Relaxed structures: amorphous Hf71Al29 oxide

A learned potential made each cell by melting and quenching, and DFT then relaxed it at 0 K.

A cell of the glass, with its volume free (Al10Hf25O65), relaxed in r2SCAN+rVV10:
100
Lattice="10.5348 0 0 0 10.5348 0 0 0 10.5348" pbc="T T T"
O 6.157 2.972 0.058
Hf 7.927 1.784 0.497
O 9.748 0.785 0.726
Hf 2.954 5.579 0.829
O 3.702 7.474 0.757
O 1.801 0.668 0.852
Al 1.984 2.431 0.857
O 3.304 3.518 0.866
O 4.542 0.787 1.035
O 6.621 7.511 0.987
Hf 3.111 9.491 1.074
O 8.894 3.583 1.151
O 5.06 5.342 1.413
O 7.109 10.442 1.497
O 10.095 7.42 1.637
Hf 8.191 8.763 1.584
Hf 5.113 3.372 1.859
O 6.828 2.19 2.348
O 1.019 2.651 2.286
O 1.998 5.421 2.494
O 1.561 9.314 2.549
Hf 0.307 0.644 2.618
Hf 6.222 6.401 2.791
O 4.18 9.431 2.827
Hf 5.493 0.465 2.892
O 9.591 9.542 2.99
Hf 8.259 3.606 3.106
Al 0.234 8.108 3.146
O 4.153 2.176 3.159
Al 1.129 4.13 3.244
O 7.396 8.038 3.312
O 9.234 1.697 3.462
O 7.936 5.585 3.532
O 5.95 4.226 3.592
O 10.027 4.439 3.726
O 4.835 6.812 4.01
O 1.711 0.726 4.236
O 6.858 10.264 4.321
O 1.507 7.812 4.442
Hf 2.773 9.418 4.407
Al 3.048 2.035 4.622
O 1.985 3.542 4.637
O 9.646 7.412 4.608
O 4.128 0.475 4.803
Al 9.189 5.655 4.807
Hf 8.15 8.717 5.115
Hf 8.235 1.186 5.165
O 7.945 3.292 5.173
O 9.674 10.172 5.529
O 6.289 1.703 5.707
Hf 5.835 3.753 5.665
Al 5.089 7.126 5.682
O 4.285 8.706 5.782
O 4.099 2.851 5.915
O 0.038 5.557 5.896
O 6.766 7.58 6.07
Hf 5.439 10.399 6.182
Hf 0.673 7.416 6.276
O 8.184 5.36 6.427
O 9.558 1.941 6.535
Hf 1.387 4.2 6.493
O 4.949 5.554 6.536
O 1.77 9.4 6.469
O 2.256 6.145 6.615
O 1.852 2.015 6.686
O 7.426 10.198 6.727
Hf 0.534 0.517 6.877
O 9.09 8.118 7.216
Hf 8.567 3.475 7.329
Al 3.424 2.361 7.526
O 6.508 3.58 7.639
O 4.303 0.526 7.667
O 2.824 4.081 7.82
Al 3.582 5.732 7.771
O 10.426 4.036 7.937
Hf 7.761 6.656 7.9
O 3.931 7.462 8.29
O 0.963 7.726 8.284
Hf 2.567 8.997 8.461
Hf 8.228 9.668 8.524
O 9.886 0.289 8.574
O 1.749 0.343 8.677
O 6.693 8.252 8.752
O 4.417 2.6 8.962
Al 5.614 4.045 9.19
O 6.563 5.66 9.215
O 8.586 2.883 9.291
O 9.244 6.03 9.288
O 7.071 0.586 9.45
O 4.216 5.326 9.484
Hf 5.1 0.859 9.637
O 4.158 9.555 9.797
Al 0.509 0.787 9.933
Hf 5.327 7.18 9.928
O 0.858 2.61 10.045
Hf 10.075 4.181 9.959
Hf 0.068 7.398 10.168
O 8.997 8.706 10.168
O 1.095 5.569 10.412
O 1.61 8.773 10.358
